Relaxed structures from a DFT study of Sb substituting for Si at the metastable form of the coincidence interface of Si-terminated NiSi2(111) with O-terminated α-quartz SiO2(0001)

They can include metastable forms and reference structures, such as a clean host or a free molecule. Learned potentials proposed many of the starting structures, and made any amorphous part.

A slab (Ni37O48SbSi93, net moment 3.8 μB), relaxed in r2SCAN with the first 33 atoms held:
179
Lattice="9.52 3.2978 0 -7.616 6.5957 0 0 0 39.92" pbc="T T F"
Si -4.725 6.438 15.118
Si 0.007 7.894 15.111
Si -1.216 3.281 15.294
Si 3.422 4.505 15.457
O 3.299 1.285 15.722
O 0.062 6.481 15.89
O -1.65 4.631 16.091
O -0.281 2.346 16.247
O 0.057 9.114 16.187
O -5.008 5.403 16.331
O 2.869 5.795 16.277
O 3.897 3.492 16.68
Si -0.904 5.771 17.042
Si 3.814 1.872 17.183
Si 0.181 2.374 17.831
Si 2.185 5.782 17.799
Si 0.182 8.958 17.827
Si -5.48 5.61 17.904
Si 5.989 5.664 18.043
Ni -1.783 7.681 18.413
Ni 2.107 1.283 18.648
Ni 0.314 4.602 18.624
Ni 4.049 4.513 18.654
Ni 2.094 7.889 18.708
Ni -3.618 4.494 18.822
Ni 7.812 4.509 18.758
Si 5.904 3.304 19.25
Si 0.221 0.179 19.264
Si 2.149 3.438 19.348
Si -1.619 3.474 19.327
Si -3.626 6.698 19.329
Si 3.986 6.716 19.282
Si 0.19 6.78 19.31
O 2.378 9.026 6.503
O -2.165 7.373 6.631
O 0.916 4.118 6.868
O 5.607 5.748 6.882
O 2.712 2.304 7.581
O 7.411 3.979 7.659
O -0.72 0.846 8.05
Si 1.936 9.236 8.043
O 4.068 2.453 8.067
Si 1.757 3.572 8.133
Si -2.758 7.572 8.12
Si 6.481 5.286 8.161
O -3.753 6.402 8.6
O 0.889 8.164 8.629
O -2.022 3.091 8.764
O 2.734 4.645 8.851
O -6.352 6.034 9.081
O 0.669 3.004 9.195
O 5.407 4.813 9.284
O -1.661 7.819 9.285
Si -4.89 6.229 9.725
Si -0.813 3.174 9.828
Si -0.182 8.151 9.827
Si 3.931 4.666 9.933
O -0.837 4.633 10.514
O 7.405 2.96 10.631
O -4.489 4.942 10.633
O 2.666 0.956 10.651
O 3.831 3.352 10.871
O 3.712 5.95 10.89
O 0.285 7.01 10.869
O -1.08 2.075 10.982
Si 3.141 2.123 11.642
Si -0.283 5.692 11.583
Si 7.876 4.056 11.707
Si 4.321 7.216 11.66
O 3.105 7.998 12.364
O 1.821 2.611 12.457
O 0.937 5.097 12.481
O -1.552 6.097 12.497
O 4.263 1.536 12.647
O 9.082 3.491 12.612
O 6.617 4.405 12.68
O 5.372 6.717 12.8
Si 1.166 3.766 13.372
Si -2.433 7.063 13.415
Si 2.334 8.975 13.363
Si 5.897 5.459 13.666
O -0.311 3.442 13.963
O -3.429 6.057 14.233
O 1.32 8.034 14.208
O -6.095 6.473 14.269
O -1.41 7.943 14.335
O 4.644 4.796 14.466
O 2.167 3.958 14.629
O -2.599 2.598 14.845
Si -1.712 7.782 20.762
Si 2.133 1.24 20.9
Si 0.259 4.537 20.887
Si 4.037 4.471 20.884
Si 2.123 7.829 20.936
Si -3.537 4.548 21.002
Si 7.845 4.53 20.964
Ni 0.226 0.137 21.738
Ni -1.635 3.43 21.75
Ni 5.941 3.377 21.675
Ni -3.586 6.74 21.745
Ni 0.201 6.738 21.718
Ni 4.048 6.69 21.677
Ni 2.142 3.429 21.758
Si -5.487 5.613 22.433
Si 2.116 5.635 22.426
Si 5.958 5.597 22.418
Si 0.249 2.326 22.472
Si 4.037 2.322 22.458
Si -1.675 5.639 22.465
Si 0.225 8.921 22.454
Si 0.226 0.131 24.046
Si -1.657 3.43 24.039
Si 2.142 3.424 24.042
Si 5.936 3.408 23.994
Si -3.574 6.726 24.034
Si 0.214 6.736 24.023
Si 4.036 6.714 24.001
Ni 0.244 2.328 24.815
Ni 4.044 2.318 24.804
Ni -5.476 5.612 24.782
Ni -1.676 5.63 24.813
Ni 2.119 5.637 24.772
Ni 5.947 5.611 24.751
Ni 0.216 8.931 24.811
Si 4.031 4.525 25.512
Si 2.129 7.827 25.549
Si 2.144 1.216 25.572
Si -3.573 4.508 25.558
Si 0.227 4.53 25.569
Si 7.849 4.537 25.567
Si -1.681 7.821 25.595
Si 0.238 2.336 27.142
Si 4.031 2.302 27.138
Si -5.468 5.612 27.131
Si -1.683 5.645 27.147
Si 2.118 5.636 27.113
Si 5.933 5.611 27.097
Si 0.217 8.933 27.151
Ni 4.013 4.503 27.791
Ni 2.134 7.831 27.845
Ni 2.13 1.217 27.886
Ni -3.557 4.497 27.875
Ni 0.216 4.549 27.885
Ni 7.854 4.553 27.879
Ni -1.694 7.825 27.929
Si 4.026 6.693 28.635
Si 0.233 0.112 28.679
Si -1.667 3.436 28.734
Si 2.116 3.422 28.684
Si 5.933 3.46 28.673
Si -3.604 6.692 28.717
Si 0.235 6.768 28.696
Si 3.991 4.448 30.128
Si 7.906 4.546 30.231
Si 0.211 4.669 30.229
Si 2.187 1.247 30.31
Si -3.543 4.453 30.279
Si 2.148 7.788 30.261
Si -1.793 7.903 30.348
Ni 4.088 6.672 30.848
Ni 1.989 3.511 30.944
Ni 6.04 3.571 30.928
Ni -7.345 6.689 30.92
Ni -3.666 6.553 30.985
Ni 0.177 6.857 30.96
Ni -1.568 3.454 31.068
Ni 3.995 2.333 31.282
Si 0.294 2.232 31.776
Si -1.736 5.768 31.785
Si -5.559 5.498 31.853
Si 5.979 5.666 31.871
Si 0.218 9.007 31.873
Si 1.592 5.416 32.27
Ni 3.978 4.685 32.368
Si -0.532 4.429 33.221
Si 3.402 6.723 33.172
Sb 5.243 2.765 33.328
Si -0.132 0.31 33.354
Si -1.61 2.379 33.388

A slab (Ni37O48Si94, net moment 3.8 μB), relaxed in r2SCAN with the first 33 atoms held:
179
Lattice="9.52 3.2978 0 -7.616 6.5957 0 0 0 39.92" pbc="T T F"
Si -4.725 6.438 15.118
Si 0.007 7.894 15.111
Si -1.216 3.281 15.294
Si 3.422 4.505 15.457
O 3.299 1.285 15.722
O 0.062 6.481 15.89
O -1.65 4.631 16.091
O -0.281 2.346 16.247
O 0.057 9.114 16.187
O -5.008 5.403 16.331
O 2.869 5.795 16.277
O 3.897 3.492 16.68
Si -0.904 5.771 17.042
Si 3.814 1.872 17.183
Si 0.181 2.374 17.831
Si 2.185 5.782 17.799
Si 0.182 8.958 17.827
Si -5.48 5.61 17.904
Si 5.989 5.664 18.043
Ni -1.783 7.681 18.413
Ni 2.107 1.283 18.648
Ni 0.314 4.602 18.624
Ni 4.049 4.513 18.654
Ni 2.094 7.889 18.708
Ni -3.618 4.494 18.822
Ni 7.812 4.509 18.758
Si 5.904 3.304 19.25
Si 0.221 0.179 19.264
Si 2.149 3.438 19.348
Si -1.619 3.474 19.327
Si -3.626 6.698 19.329
Si 3.986 6.716 19.282
Si 0.19 6.78 19.31
O 2.364 9.015 6.499
O -2.157 7.376 6.636
O 0.917 4.115 6.868
O 5.607 5.743 6.883
O 2.716 2.304 7.581
O 7.408 3.973 7.663
Si 1.934 9.23 8.043
O -0.722 0.84 8.05
O 4.07 2.453 8.072
Si 1.758 3.568 8.134
Si -2.753 7.574 8.124
Si 6.479 5.282 8.163
O -3.745 6.401 8.602
O 0.893 8.158 8.638
O -2.022 3.087 8.765
O 2.731 4.643 8.854
O -6.346 6.033 9.07
O 0.668 2.997 9.193
O 5.405 4.814 9.287
O -1.659 7.825 9.291
Si -4.887 6.228 9.723
Si -0.813 3.178 9.828
Si -0.18 8.157 9.834
Si 3.929 4.665 9.935
O -0.83 4.645 10.498
O 2.665 0.955 10.648
O 7.412 2.973 10.625
O -4.49 4.94 10.63
O 3.83 3.352 10.874
O 3.707 5.949 10.891
O 0.279 7.022 10.887
O -1.082 2.09 10.993
Si 3.143 2.118 11.642
Si -0.283 5.692 11.583
Si 7.88 4.063 11.708
Si 4.321 7.215 11.66
O 3.109 7.999 12.367
O 1.825 2.604 12.462
O 0.939 5.088 12.473
O -1.551 6.081 12.503
O 4.269 1.527 12.64
O 9.088 3.494 12.608
O 6.62 4.403 12.683
O 5.374 6.714 12.797
Si 1.167 3.762 13.371
Si -2.431 7.056 13.414
Si 2.335 8.977 13.362
Si 5.898 5.458 13.666
O -0.31 3.44 13.964
O -3.43 6.054 14.233
O 1.318 8.036 14.206
O -6.096 6.474 14.272
O -1.41 7.939 14.332
O 4.644 4.796 14.465
O 2.167 3.959 14.629
O -2.599 2.599 14.845
Si -1.713 7.781 20.762
Si 2.132 1.24 20.899
Si 0.258 4.536 20.887
Si 4.038 4.471 20.883
Si 2.121 7.829 20.936
Si -3.538 4.55 21.003
Si 7.843 4.529 20.965
Ni 0.224 0.137 21.74
Ni 5.939 3.374 21.678
Ni -3.588 6.74 21.749
Ni 0.199 6.738 21.718
Ni 4.047 6.691 21.678
Ni -1.637 3.431 21.751
Ni 2.144 3.43 21.756
Si -5.489 5.613 22.436
Si 2.115 5.636 22.428
Si 5.956 5.596 22.419
Si 0.25 2.328 22.469
Si 4.036 2.321 22.465
Si -1.677 5.639 22.469
Si 0.224 8.92 22.456
Si 0.224 0.133 24.047
Si -1.659 3.43 24.04
Si 2.145 3.426 24.04
Si 5.933 3.404 23.996
Si -3.576 6.725 24.038
Si 0.21 6.736 24.022
Si 4.033 6.715 24.002
Ni 0.25 2.334 24.808
Ni 4.041 2.315 24.818
Ni -5.481 5.612 24.787
Ni -1.677 5.628 24.819
Ni 2.114 5.64 24.774
Ni 5.943 5.606 24.752
Ni 0.214 8.93 24.814
Si 4.023 4.526 25.511
Si 2.138 1.215 25.579
Si -3.577 4.506 25.556
Si 0.226 4.531 25.576
Si 7.855 4.541 25.556
Si -1.682 7.819 25.602
Si 2.125 7.829 25.558
Si 0.244 2.342 27.135
Si -5.476 5.609 27.137
Si 2.109 5.639 27.116
Si 5.928 5.602 27.093
Si 4.022 2.295 27.152
Si -1.688 5.643 27.154
Si 0.216 8.934 27.153
Ni 3.995 4.5 27.788
Ni 2.12 1.208 27.898
Ni -3.564 4.487 27.868
Ni 0.215 4.551 27.896
Ni 7.869 4.563 27.858
Ni -1.696 7.821 27.941
Ni 2.127 7.831 27.856
Si 5.937 3.47 28.622
Si 4.018 6.689 28.636
Si 0.225 0.108 28.704
Si -1.669 3.438 28.736
Si 2.106 3.409 28.693
Si -3.61 6.682 28.715
Si 0.231 6.768 28.713
Si 3.966 4.434 30.127
Si 7.9 4.553 30.209
Si 0.204 4.668 30.244
Si 2.163 1.243 30.333
Si -3.563 4.446 30.269
Si 2.131 7.78 30.277
Si -1.814 7.901 30.373
Ni 4.072 6.659 30.844
Ni 6.014 3.602 30.851
Ni 0.233 0.081 30.962
Ni 1.982 3.492 30.956
Ni -3.698 6.543 30.971
Ni 0.159 6.858 30.978
Ni -1.584 3.458 31.072
Ni 4.016 2.325 31.344
Si 0.268 2.232 31.785
Si -1.771 5.778 31.799
Si -5.574 5.467 31.855
Si 5.974 5.664 31.871
Si 0.128 9.012 31.922
Si 1.641 5.431 32.251
Ni 4.027 4.639 32.361
Si 5.383 2.883 33.006
Si -0.527 4.452 33.219
Si 3.452 6.703 33.207
Si -0.205 0.33 33.382
Si -1.627 2.405 33.397

A slab (Ni37O48SbSi93, net moment 3.8 μB), relaxed in r2SCAN with the first 33 atoms held:
179
Lattice="9.52 3.2978 0 -7.616 6.5957 0 0 0 39.92" pbc="T T F"
Si -4.725 6.438 15.118
Si 0.007 7.894 15.111
Si -1.216 3.281 15.294
Si 3.422 4.505 15.457
O 3.299 1.285 15.722
O 0.062 6.481 15.89
O -1.65 4.631 16.091
O -0.281 2.346 16.247
O 0.057 9.114 16.187
O -5.008 5.403 16.331
O 2.869 5.795 16.277
O 3.897 3.492 16.68
Si -0.904 5.771 17.042
Si 3.814 1.872 17.183
Si 0.181 2.374 17.831
Si 2.185 5.782 17.799
Si 0.182 8.958 17.827
Si -5.48 5.61 17.904
Si 5.989 5.664 18.043
Ni -1.783 7.681 18.413
Ni 2.107 1.283 18.648
Ni 0.314 4.602 18.624
Ni 4.049 4.513 18.654
Ni 2.094 7.889 18.708
Ni -3.618 4.494 18.822
Ni 7.812 4.509 18.758
Si 5.904 3.304 19.25
Si 0.221 0.179 19.264
Si 2.149 3.438 19.348
Si -1.619 3.474 19.327
Si -3.626 6.698 19.329
Si 3.986 6.716 19.282
Si 0.19 6.78 19.31
O 2.359 9.025 6.494
O -2.156 7.379 6.636
O 0.927 4.12 6.859
O 5.601 5.75 6.89
O 2.719 2.306 7.585
O 7.403 3.978 7.668
O -0.725 0.847 8.047
Si 1.933 9.238 8.038
O 4.073 2.457 8.074
Si 1.761 3.574 8.13
Si -2.75 7.577 8.125
Si 6.476 5.289 8.167
O -3.744 6.405 8.603
O 0.894 8.165 8.637
O -2.023 3.093 8.765
O 2.734 4.648 8.852
O -6.345 6.041 9.062
O 0.668 3.006 9.186
O 5.406 4.821 9.296
O -1.656 7.824 9.291
Si -4.889 6.229 9.72
Si -0.811 3.178 9.826
Si -0.177 8.156 9.835
Si 3.928 4.668 9.938
O -0.831 4.64 10.507
O 7.411 2.967 10.635
O -4.495 4.935 10.622
O 2.663 0.951 10.653
O 3.827 3.349 10.87
O 3.702 5.947 10.9
O 0.286 7.016 10.88
O -1.072 2.081 10.983
Si 3.14 2.118 11.642
Si -0.281 5.693 11.584
Si 7.875 4.067 11.71
Si 4.311 7.221 11.659
O 3.096 8.016 12.35
O 1.823 2.605 12.461
O 0.939 5.092 12.478
O -1.551 6.089 12.5
O 4.267 1.531 12.643
O 9.071 3.504 12.629
O 6.608 4.422 12.669
O 5.357 6.729 12.808
Si 1.167 3.763 13.372
Si -2.431 7.06 13.414
Si 2.33 8.982 13.364
Si 5.891 5.469 13.665
O -0.31 3.441 13.964
O -3.429 6.057 14.234
O 1.321 8.033 14.208
O -6.095 6.473 14.27
O -1.409 7.942 14.332
O 4.643 4.797 14.466
O 2.167 3.958 14.63
O -2.6 2.602 14.842
Si -1.713 7.78 20.763
Si 2.133 1.241 20.898
Si 0.257 4.534 20.886
Si 4.037 4.471 20.884
Si 2.12 7.831 20.936
Si -3.538 4.55 21.003
Si 7.843 4.532 20.961
Ni 0.224 0.141 21.733
Ni 5.942 3.375 21.669
Ni 0.201 6.733 21.716
Ni 4.046 6.694 21.675
Ni -1.638 3.43 21.754
Ni 2.142 3.429 21.759
Ni -3.588 6.739 21.75
Si -5.492 5.615 22.437
Si 2.117 5.634 22.431
Si 5.953 5.595 22.415
Si 0.227 8.919 22.446
Si 0.248 2.327 22.473
Si 4.039 2.324 22.46
Si -1.676 5.638 22.469
Si 0.219 0.138 24.041
Si -1.667 3.431 24.043
Si 2.141 3.424 24.044
Si 5.938 3.407 23.987
Si -3.582 6.727 24.039
Si 0.213 6.729 24.021
Si 4.03 6.718 23.999
Ni 5.931 5.606 24.746
Ni 0.238 2.336 24.822
Ni 4.049 2.325 24.8
Ni -5.497 5.618 24.788
Ni -1.683 5.631 24.816
Ni 2.122 5.633 24.778
Ni 0.218 8.924 24.795
Si -3.587 4.508 25.541
Si 4.026 4.521 25.538
Si 7.839 4.53 25.546
Si 2.146 1.229 25.568
Si 0.223 4.539 25.577
Si -1.679 7.826 25.595
Si 2.119 7.821 25.564
Si 0.236 2.347 27.148
Si 4.049 2.319 27.134
Si -5.487 5.628 27.134
Si -1.691 5.643 27.148
Si 2.115 5.632 27.122
Si 5.928 5.609 27.093
Si 0.216 8.927 27.135
Ni -3.589 4.498 27.84
Ni 4.017 4.508 27.834
Ni 7.839 4.541 27.846
Ni 2.155 1.244 27.875
Ni 0.212 4.556 27.892
Ni -1.678 7.834 27.922
Ni 2.111 7.821 27.873
Si 0.242 0.147 28.623
Si -1.683 3.438 28.693
Si 2.098 3.438 28.733
Si 5.947 3.445 28.714
Si -3.58 6.69 28.708
Si 4.019 6.704 28.665
Si 0.207 6.749 28.757
Si 4.021 4.44 30.143
Si -3.592 4.437 30.223
Si 7.902 4.547 30.208
Si 2.136 7.868 30.243
Si 2.246 1.279 30.295
Si 0.198 4.634 30.272
Si -1.725 7.879 30.348
Ni 0.316 0.197 30.831
Ni 4.006 6.687 30.905
Ni -1.652 3.419 30.956
Ni 1.99 3.514 31.034
Ni 6.063 3.568 30.983
Ni -3.627 6.539 30.958
Ni 0.249 6.839 31.043
Ni 4.06 2.315 31.294
Si 0.324 9.06 31.828
Si -5.526 5.585 31.889
Si 0.211 2.28 31.982
Si 5.973 5.681 32.007
Si 1.998 5.837 32.122
Ni 3.984 4.598 32.355
Sb -1.688 5.675 32.358
Si 0.217 0.086 33.22
Si 3.965 6.798 33.322
Si 3.737 2.6 33.415
Si -1.657 3.155 33.372
Si 1.716 3.831 33.407

A slab (Ni37O48Si94, net moment 3.7 μB), relaxed in r2SCAN with the first 33 atoms held:
179
Lattice="9.52 3.2978 0 -7.616 6.5957 0 0 0 39.92" pbc="T T F"
Si -4.725 6.438 15.118
Si 0.007 7.894 15.111
Si -1.216 3.281 15.294
Si 3.422 4.505 15.457
O 3.299 1.285 15.722
O 0.062 6.481 15.89
O -1.65 4.631 16.091
O -0.281 2.346 16.247
O 0.057 9.114 16.187
O -5.008 5.403 16.331
O 2.869 5.795 16.277
O 3.897 3.492 16.68
Si -0.904 5.771 17.042
Si 3.814 1.872 17.183
Si 0.181 2.374 17.831
Si 2.185 5.782 17.799
Si 0.182 8.958 17.827
Si -5.48 5.61 17.904
Si 5.989 5.664 18.043
Ni -1.783 7.681 18.413
Ni 2.107 1.283 18.648
Ni 0.314 4.602 18.624
Ni 4.049 4.513 18.654
Ni 2.094 7.889 18.708
Ni -3.618 4.494 18.822
Ni 7.812 4.509 18.758
Si 5.904 3.304 19.25
Si 0.221 0.179 19.264
Si 2.149 3.438 19.348
Si -1.619 3.474 19.327
Si -3.626 6.698 19.329
Si 3.986 6.716 19.282
Si 0.19 6.78 19.31
O 2.371 9.025 6.499
O -2.164 7.373 6.632
O 0.916 4.117 6.867
O 5.606 5.748 6.883
O 2.714 2.305 7.58
O 7.406 3.977 7.663
O -0.723 0.845 8.047
Si 1.934 9.235 8.041
O 4.069 2.453 8.069
Si 1.757 3.571 8.133
Si -2.757 7.573 8.121
Si 6.478 5.287 8.162
O -3.751 6.402 8.602
O 0.89 8.163 8.631
O -2.023 3.09 8.764
O 2.731 4.644 8.853
O -6.351 6.036 9.074
O 0.668 3 9.193
O 5.405 4.817 9.287
O -1.661 7.821 9.287
Si -4.89 6.227 9.724
Si -0.813 3.176 9.828
Si -0.182 8.154 9.829
Si 3.929 4.664 9.935
O -0.833 4.637 10.509
O 7.406 2.965 10.629
O -4.493 4.936 10.628
O 2.665 0.951 10.655
O 3.831 3.347 10.869
O 3.707 5.944 10.896
O 0.284 7.014 10.874
O -1.082 2.08 10.986
Si 3.14 2.12 11.643
Si -0.284 5.694 11.583
Si 7.878 4.058 11.707
Si 4.321 7.212 11.66
O 3.109 7.997 12.368
O 1.821 2.611 12.457
O 0.936 5.097 12.481
O -1.554 6.094 12.495
O 4.262 1.535 12.649
O 9.087 3.491 12.607
O 6.62 4.403 12.684
O 5.376 6.715 12.797
Si 1.165 3.766 13.372
Si -2.433 7.061 13.414
Si 2.335 8.976 13.363
Si 5.898 5.458 13.666
O -0.311 3.441 13.963
O -3.43 6.055 14.233
O 1.319 8.036 14.206
O -6.096 6.474 14.271
O -1.41 7.941 14.334
O 4.644 4.796 14.465
O 2.167 3.958 14.629
O -2.599 2.598 14.846
Si -1.712 7.78 20.763
Si 2.134 1.241 20.898
Si 0.258 4.53 20.887
Si 4.038 4.472 20.884
Si 2.121 7.83 20.936
Si 7.843 4.533 20.962
Si -3.536 4.552 21.003
Ni 0.224 0.141 21.73
Ni 5.943 3.376 21.671
Ni 0.202 6.729 21.712
Ni 4.049 6.695 21.673
Ni -1.637 3.43 21.758
Ni 2.145 3.428 21.76
Ni -3.586 6.742 21.751
Si -5.49 5.618 22.432
Si 2.12 5.634 22.427
Si 5.954 5.596 22.417
Si 0.227 8.915 22.439
Si 0.251 2.326 22.469
Si 4.041 2.324 22.465
Si -1.675 5.639 22.47
Si 0.217 0.137 24.037
Si -1.666 3.431 24.047
Si 2.146 3.423 24.045
Si 5.939 3.408 23.988
Si -3.579 6.73 24.04
Si 0.215 6.722 24.017
Si 4.035 6.722 23.997
Ni 0.242 2.334 24.816
Ni 4.054 2.326 24.809
Ni -5.496 5.624 24.779
Ni -1.682 5.633 24.821
Ni 2.131 5.636 24.771
Ni 5.932 5.608 24.751
Ni 0.216 8.912 24.783
Si -3.59 4.513 25.539
Si 4.028 4.521 25.546
Si 7.841 4.52 25.528
Si 2.149 1.231 25.572
Si 0.23 4.54 25.566
Si -1.677 7.826 25.608
Si 2.123 7.824 25.556
Si 0.24 2.341 27.142
Si 4.054 2.317 27.148
Si -5.485 5.634 27.128
Si 2.126 5.633 27.117
Si 5.928 5.607 27.098
Si 0.214 8.912 27.126
Si -1.688 5.647 27.155
Ni -3.595 4.509 27.837
Ni 4.019 4.508 27.844
Ni 7.84 4.516 27.814
Ni 2.154 1.246 27.879
Ni 0.224 4.559 27.872
Ni -1.675 7.831 27.948
Ni 2.119 7.826 27.857
Si 0.244 0.144 28.626
Si -1.683 3.417 28.621
Si 2.1 3.436 28.746
Si 5.949 3.442 28.732
Si -3.583 6.7 28.723
Si 4.018 6.707 28.665
Si 0.225 6.752 28.744
Si -3.58 4.439 30.225
Si 4.015 4.439 30.157
Si 7.902 4.505 30.181
Si 0.194 4.625 30.247
Si 2.132 7.853 30.235
Si 2.249 1.272 30.315
Si -1.725 7.861 30.429
Ni 0.318 0.177 30.839
Ni -1.647 3.371 30.845
Ni 4.004 6.697 30.905
Ni 6.065 3.573 31.008
Ni -3.588 6.531 30.984
Ni 0.225 6.811 31.029
Ni 1.97 3.515 31.056
Ni 4.053 2.323 31.294
Si -1.665 5.552 31.816
Si 0.318 9.03 31.834
Si -5.507 5.593 31.916
Si 0.151 2.294 32.001
Si 5.998 5.717 32.011
Si 1.977 5.829 32.12
Ni 3.988 4.615 32.366
Si 0.201 0.087 33.219
Si -1.68 3.554 33.239
Si 3.969 6.806 33.316
Si 3.614 2.606 33.38
Si 1.604 3.849 33.42
